Relaxed structures from a DFT study of the step Si2H6(g) → SiH3* + SiH3* (at the two atoms of one dimer (bare Si and bare Ge)) on otherwise H-covered Si(001)-2×1

They can include metastable forms, forms that only their symmetry keeps from distorting, and reference structures, such as a clean host or a free molecule. Many lattices were held, and may come from another functional. Learned potentials proposed many of the starting structures, and made any amorphous part.

A slab (1 Ge, 52 H and 113 Si atoms), relaxed in r2SCAN+rVV10 with the first 64 atoms held:
166
Lattice="15.3748 0 0 0 15.3748 0 0 0 22" pbc="T T F"
H 1.922 0.789 4.75
H 5.766 0.789 4.75
H 9.609 0.789 4.75
H 13.453 0.789 4.75
H 1.922 3.055 4.75
H 5.766 3.055 4.75
H 9.609 3.055 4.75
H 13.453 3.055 4.75
H 1.922 4.633 4.75
H 5.766 4.633 4.75
H 9.609 4.633 4.75
H 13.453 4.633 4.75
H 1.922 6.899 4.75
H 5.766 6.899 4.75
H 9.609 6.899 4.75
H 13.453 6.899 4.75
H 1.922 8.476 4.75
H 5.766 8.476 4.75
H 9.609 8.476 4.75
H 13.453 8.476 4.75
H 1.922 10.742 4.75
H 5.766 10.742 4.75
H 9.609 10.742 4.75
H 13.453 10.742 4.75
H 1.922 12.32 4.75
H 5.766 12.32 4.75
H 9.609 12.32 4.75
H 13.453 12.32 4.75
H 1.922 14.586 4.75
H 5.766 14.586 4.75
H 9.609 14.586 4.75
H 13.453 14.586 4.75
Si 1.922 1.922 5.718
Si 5.766 1.922 5.718
Si 9.609 1.922 5.718
Si 13.453 1.922 5.718
Si 1.922 5.766 5.718
Si 5.766 5.766 5.718
Si 9.609 5.766 5.718
Si 13.453 5.766 5.718
Si 1.922 9.609 5.718
Si 5.766 9.609 5.718
Si 9.609 9.609 5.718
Si 13.453 9.609 5.718
Si 1.922 13.453 5.718
Si 5.766 13.453 5.718
Si 9.609 13.453 5.718
Si 13.453 13.453 5.718
Si 0 1.922 7.077
Si 3.844 1.922 7.077
Si 7.687 1.922 7.077
Si 11.531 1.922 7.077
Si 0 5.766 7.077
Si 3.844 5.766 7.077
Si 7.687 5.766 7.077
Si 11.531 5.766 7.077
Si 0 9.609 7.077
Si 3.844 9.609 7.077
Si 7.687 9.609 7.077
Si 11.531 9.609 7.077
Si 0 13.453 7.077
Si 3.844 13.453 7.077
Si 7.687 13.453 7.077
Si 11.531 13.453 7.077
Si 3.876 0 8.434
Si 7.654 0 8.433
Si 11.564 0 8.434
Si 15.342 0 8.433
Si 3.875 3.843 8.433
Si 7.654 3.843 8.432
Si 11.564 3.843 8.433
Si 15.342 3.844 8.434
Si 3.877 7.687 8.433
Si 7.656 7.687 8.435
Si 11.565 7.687 8.433
Si 15.342 7.687 8.435
Si 3.875 11.531 8.433
Si 7.654 11.532 8.432
Si 11.564 11.531 8.433
Si 15.342 11.531 8.434
Si 1.922 0 9.707
Si 9.608 0 9.706
Si 1.921 3.844 9.707
Si 9.609 3.842 9.704
Si 1.922 7.687 9.708
Si 9.612 7.687 9.708
Si 1.922 11.53 9.707
Si 9.609 11.533 9.704
Si 5.766 0 9.875
Si 13.454 0 9.874
Si 5.765 3.842 9.872
Si 13.453 3.844 9.876
Si 5.766 7.687 9.874
Si 13.452 7.687 9.877
Si 5.765 11.533 9.872
Si 13.453 11.53 9.876
Si 1.922 1.922 11.021
Si 9.608 1.921 11.02
Si 1.922 5.766 11.022
Si 9.611 5.763 11.018
Si 1.923 9.609 11.022
Si 9.612 9.612 11.018
Si 1.922 13.453 11.021
Si 9.608 13.453 11.02
Si 5.766 1.922 11.275
Si 13.454 1.921 11.276
Si 5.765 5.763 11.272
Si 13.453 5.766 11.28
Si 5.765 9.612 11.272
Si 13.453 9.609 11.28
Si 5.766 13.453 11.275
Si 13.454 13.453 11.276
Si 0.11 1.922 12.515
Si 3.734 1.922 12.514
Si 7.797 1.922 12.514
Si 11.421 1.917 12.512
Si 11.417 5.749 12.512
Si 0.111 5.766 12.517
Si 3.737 5.764 12.514
Si 7.798 5.764 12.504
Si 0.111 9.609 12.517
Si 3.737 9.611 12.514
Si 7.799 9.611 12.503
Si 11.418 9.626 12.513
Si 0.11 13.452 12.515
Si 3.734 13.453 12.514
Si 7.797 13.452 12.514
Si 11.421 13.458 12.512
Si 0.719 0 13.732
Si 3.126 0 13.731
Si 8.405 0 13.731
Si 10.812 0 13.731
Si 0.719 3.843 13.734
Si 3.127 3.844 13.733
Si 8.405 3.845 13.731
Si 10.813 3.833 13.732
Si 0.726 7.687 13.733
Si 3.132 7.687 13.729
Si 8.349 7.688 13.744
Si 0.719 11.531 13.734
Si 3.127 11.531 13.733
Si 8.405 11.529 13.731
Si 10.813 11.542 13.732
Ge 10.807 7.687 13.796
H 0.185 0 15.126
H 3.661 0 15.125
H 7.871 0 15.125
H 11.348 0 15.124
H 0.185 3.843 15.128
H 3.663 3.844 15.126
H 7.871 3.846 15.126
H 11.35 3.833 15.125
H 0.206 7.687 15.132
H 3.665 7.687 15.124
H 0.185 11.531 15.127
H 3.663 11.531 15.126
H 7.87 11.526 15.125
H 11.35 11.543 15.125
Si 7.347 7.693 15.866
H 6.523 6.468 16.041
H 13.118 7.642 16
Si 11.633 7.678 16.02
H 6.462 8.879 16.002
H 11.128 6.482 16.74
H 11.185 8.899 16.734
H 8.363 7.737 16.95

A slab (1 Ge, 52 H and 113 Si atoms), relaxed in rev-vdW-DF2 with the first 64 atoms held:
166
Lattice="15.3748 0 0 0 15.3748 0 0 0 22" pbc="T T F"
H 1.922 0.789 4.75
H 5.766 0.789 4.75
H 9.609 0.789 4.75
H 13.453 0.789 4.75
H 1.922 3.055 4.75
H 5.766 3.055 4.75
H 9.609 3.055 4.75
H 13.453 3.055 4.75
H 1.922 4.633 4.75
H 5.766 4.633 4.75
H 9.609 4.633 4.75
H 13.453 4.633 4.75
H 1.922 6.899 4.75
H 5.766 6.899 4.75
H 9.609 6.899 4.75
H 13.453 6.899 4.75
H 1.922 8.476 4.75
H 5.766 8.476 4.75
H 9.609 8.476 4.75
H 13.453 8.476 4.75
H 1.922 10.742 4.75
H 5.766 10.742 4.75
H 9.609 10.742 4.75
H 13.453 10.742 4.75
H 1.922 12.32 4.75
H 5.766 12.32 4.75
H 9.609 12.32 4.75
H 13.453 12.32 4.75
H 1.922 14.586 4.75
H 5.766 14.586 4.75
H 9.609 14.586 4.75
H 13.453 14.586 4.75
Si 1.922 1.922 5.718
Si 5.766 1.922 5.718
Si 9.609 1.922 5.718
Si 13.453 1.922 5.718
Si 1.922 5.766 5.718
Si 5.766 5.766 5.718
Si 9.609 5.766 5.718
Si 13.453 5.766 5.718
Si 1.922 9.609 5.718
Si 5.766 9.609 5.718
Si 9.609 9.609 5.718
Si 13.453 9.609 5.718
Si 1.922 13.453 5.718
Si 5.766 13.453 5.718
Si 9.609 13.453 5.718
Si 13.453 13.453 5.718
Si 0 1.922 7.077
Si 3.844 1.922 7.077
Si 7.687 1.922 7.077
Si 11.531 1.922 7.077
Si 0 5.766 7.077
Si 3.844 5.766 7.077
Si 7.687 5.766 7.077
Si 11.531 5.766 7.077
Si 0 9.609 7.077
Si 3.844 9.609 7.077
Si 7.687 9.609 7.077
Si 11.531 9.609 7.077
Si 0 13.453 7.077
Si 3.844 13.453 7.077
Si 7.687 13.453 7.077
Si 11.531 13.453 7.077
Si 3.877 0 8.444
Si 7.654 0 8.443
Si 11.564 0 8.444
Si 15.342 0 8.443
Si 3.875 3.843 8.443
Si 7.654 3.843 8.442
Si 11.565 3.843 8.443
Si 15.342 3.844 8.444
Si 3.877 7.687 8.444
Si 7.656 7.687 8.445
Si 11.565 7.687 8.444
Si 15.342 7.687 8.445
Si 3.876 11.531 8.443
Si 7.654 11.532 8.442
Si 11.565 11.531 8.443
Si 15.342 11.531 8.444
Si 1.922 0 9.727
Si 9.608 0 9.726
Si 1.921 3.844 9.727
Si 9.609 3.841 9.723
Si 1.922 7.687 9.728
Si 9.612 7.687 9.727
Si 1.922 11.531 9.727
Si 9.609 11.534 9.723
Si 5.766 0 9.892
Si 13.454 0 9.892
Si 5.764 3.841 9.889
Si 13.453 3.844 9.893
Si 5.766 7.687 9.891
Si 13.453 7.687 9.895
Si 5.764 11.533 9.889
Si 13.453 11.531 9.893
Si 9.611 5.762 11.046
Si 9.612 9.613 11.046
Si 1.922 1.922 11.051
Si 9.608 1.921 11.051
Si 1.923 5.766 11.053
Si 1.923 9.609 11.053
Si 1.922 13.453 11.051
Si 9.608 13.453 11.051
Si 5.766 1.922 11.301
Si 13.453 1.921 11.301
Si 5.765 5.762 11.296
Si 13.454 5.765 11.304
Si 5.765 9.612 11.296
Si 13.454 9.609 11.304
Si 5.766 13.453 11.301
Si 13.453 13.453 11.301
Si 11.421 5.746 12.547
Si 7.795 5.763 12.539
Si 7.796 9.612 12.538
Si 11.421 9.628 12.548
Si 0.107 1.922 12.553
Si 3.737 1.922 12.552
Si 7.794 1.923 12.553
Si 11.424 1.917 12.551
Si 0.109 5.766 12.556
Si 3.74 5.764 12.552
Si 0.109 9.609 12.555
Si 3.74 9.611 12.552
Si 0.107 13.453 12.553
Si 3.737 13.453 12.552
Si 7.794 13.452 12.553
Si 11.424 13.458 12.551
Si 0.714 0 13.783
Si 3.131 0 13.783
Si 8.4 0 13.783
Si 10.816 0 13.783
Si 0.715 3.843 13.785
Si 3.132 3.844 13.784
Si 8.4 3.846 13.783
Si 10.817 3.833 13.783
Si 0.723 7.687 13.784
Si 3.137 7.687 13.781
Si 8.343 7.688 13.788
Ge 10.814 7.687 13.843
Si 0.715 11.531 13.784
Si 3.133 11.531 13.785
Si 8.4 11.528 13.783
Si 10.817 11.542 13.784
H 0.168 0 15.186
H 3.677 0 15.186
H 7.854 0 15.186
H 11.364 0 15.185
H 0.169 3.843 15.188
H 3.68 3.845 15.187
H 7.854 3.849 15.186
H 11.365 3.835 15.186
H 0.191 7.687 15.192
H 3.681 7.687 15.185
H 0.169 11.531 15.188
H 3.68 11.531 15.187
H 7.854 11.524 15.186
H 11.364 11.541 15.187
Si 7.32 7.693 15.913
H 13.152 7.645 16.046
H 6.425 8.887 16.04
H 6.493 6.456 16.084
Si 11.657 7.678 16.076
H 11.152 6.472 16.802
H 11.205 8.909 16.796
H 8.336 7.742 17.012

A slab (1 Ge, 52 H and 113 Si atoms), relaxed in PBEsol with the first 64 atoms held:
166
Lattice="15.3748 0 0 0 15.3748 0 0 0 22" pbc="T T F"
H 1.922 0.789 4.75
H 5.766 0.789 4.75
H 9.609 0.789 4.75
H 13.453 0.789 4.75
H 1.922 3.055 4.75
H 5.766 3.055 4.75
H 9.609 3.055 4.75
H 13.453 3.055 4.75
H 1.922 4.633 4.75
H 5.766 4.633 4.75
H 9.609 4.633 4.75
H 13.453 4.633 4.75
H 1.922 6.899 4.75
H 5.766 6.899 4.75
H 9.609 6.899 4.75
H 13.453 6.899 4.75
H 1.922 8.476 4.75
H 5.766 8.476 4.75
H 9.609 8.476 4.75
H 13.453 8.476 4.75
H 1.922 10.742 4.75
H 5.766 10.742 4.75
H 9.609 10.742 4.75
H 13.453 10.742 4.75
H 1.922 12.32 4.75
H 5.766 12.32 4.75
H 9.609 12.32 4.75
H 13.453 12.32 4.75
H 1.922 14.586 4.75
H 5.766 14.586 4.75
H 9.609 14.586 4.75
H 13.453 14.586 4.75
Si 1.922 1.922 5.718
Si 5.766 1.922 5.718
Si 9.609 1.922 5.718
Si 13.453 1.922 5.718
Si 1.922 5.766 5.718
Si 5.766 5.766 5.718
Si 9.609 5.766 5.718
Si 13.453 5.766 5.718
Si 1.922 9.609 5.718
Si 5.766 9.609 5.718
Si 9.609 9.609 5.718
Si 13.453 9.609 5.718
Si 1.922 13.453 5.718
Si 5.766 13.453 5.718
Si 9.609 13.453 5.718
Si 13.453 13.453 5.718
Si 0 1.922 7.077
Si 3.844 1.922 7.077
Si 7.687 1.922 7.077
Si 11.531 1.922 7.077
Si 0 5.766 7.077
Si 3.844 5.766 7.077
Si 7.687 5.766 7.077
Si 11.531 5.766 7.077
Si 0 9.609 7.077
Si 3.844 9.609 7.077
Si 7.687 9.609 7.077
Si 11.531 9.609 7.077
Si 0 13.453 7.077
Si 3.844 13.453 7.077
Si 7.687 13.453 7.077
Si 11.531 13.453 7.077
Si 3.878 0 8.433
Si 7.652 0 8.433
Si 11.565 0 8.433
Si 15.34 0 8.433
Si 3.877 3.843 8.432
Si 7.652 3.843 8.432
Si 11.566 3.843 8.433
Si 15.339 3.844 8.433
Si 3.879 7.687 8.433
Si 7.654 7.687 8.434
Si 11.567 7.687 8.433
Si 15.34 7.687 8.434
Si 3.878 11.531 8.432
Si 7.652 11.532 8.432
Si 11.566 11.531 8.433
Si 15.339 11.531 8.433
Si 1.922 0 9.705
Si 9.608 0 9.704
Si 1.921 3.844 9.705
Si 9.608 3.842 9.703
Si 1.922 7.687 9.705
Si 9.612 7.687 9.705
Si 1.921 11.531 9.705
Si 9.608 11.533 9.703
Si 5.765 0 9.875
Si 13.453 0 9.874
Si 5.764 3.842 9.873
Si 13.452 3.844 9.876
Si 5.766 7.687 9.875
Si 13.452 7.687 9.877
Si 5.765 11.532 9.873
Si 13.452 11.531 9.876
Si 1.922 1.922 11.021
Si 9.608 1.921 11.02
Si 1.921 5.766 11.021
Si 9.61 5.764 11.018
Si 1.922 9.609 11.021
Si 9.611 9.611 11.018
Si 1.922 13.453 11.021
Si 9.608 13.453 11.02
Si 5.765 1.922 11.274
Si 13.453 1.921 11.274
Si 5.765 5.763 11.271
Si 13.452 5.766 11.277
Si 5.765 9.611 11.271
Si 13.452 9.609 11.277
Si 5.765 13.453 11.274
Si 13.453 13.454 11.274
Si 0.109 1.922 12.511
Si 3.735 1.922 12.511
Si 7.795 1.922 12.511
Si 11.422 1.916 12.509
Si 11.417 5.75 12.508
Si 0.109 5.766 12.513
Si 3.736 5.765 12.51
Si 7.796 5.766 12.503
Si 0.109 9.609 12.513
Si 3.736 9.61 12.51
Si 7.797 9.609 12.503
Si 11.418 9.625 12.509
Si 0.109 13.453 12.511
Si 3.735 13.453 12.511
Si 7.795 13.453 12.511
Si 11.422 13.458 12.509
Si 0.722 0 13.725
Si 3.122 0 13.725
Si 8.408 0 13.725
Si 10.807 0 13.725
Si 0.722 3.843 13.725
Si 3.122 3.844 13.725
Si 8.408 3.845 13.723
Si 10.808 3.833 13.724
Si 0.725 7.687 13.726
Si 3.125 7.687 13.723
Si 8.357 7.688 13.743
Si 0.723 11.531 13.725
Si 3.123 11.531 13.725
Si 8.408 11.529 13.723
Si 10.808 11.542 13.725
Ge 10.809 7.687 13.792
H 0.189 -0.001 15.134
H 3.656 0 15.133
H 7.874 0 15.134
H 11.343 0 15.133
H 0.189 3.842 15.134
H 3.656 3.845 15.133
H 7.873 3.847 15.132
H 11.341 3.836 15.133
H 0.195 7.687 15.136
H 3.662 7.688 15.131
H 0.189 11.531 15.134
H 3.657 11.531 15.134
H 7.873 11.526 15.132
H 11.341 11.54 15.134
Si 7.38 7.692 15.879
H 13.13 7.648 16.001
Si 11.631 7.679 16.02
H 6.485 8.887 16.027
H 6.556 6.453 16.068
H 11.125 6.47 16.747
H 11.176 8.911 16.741
H 8.418 7.741 16.961
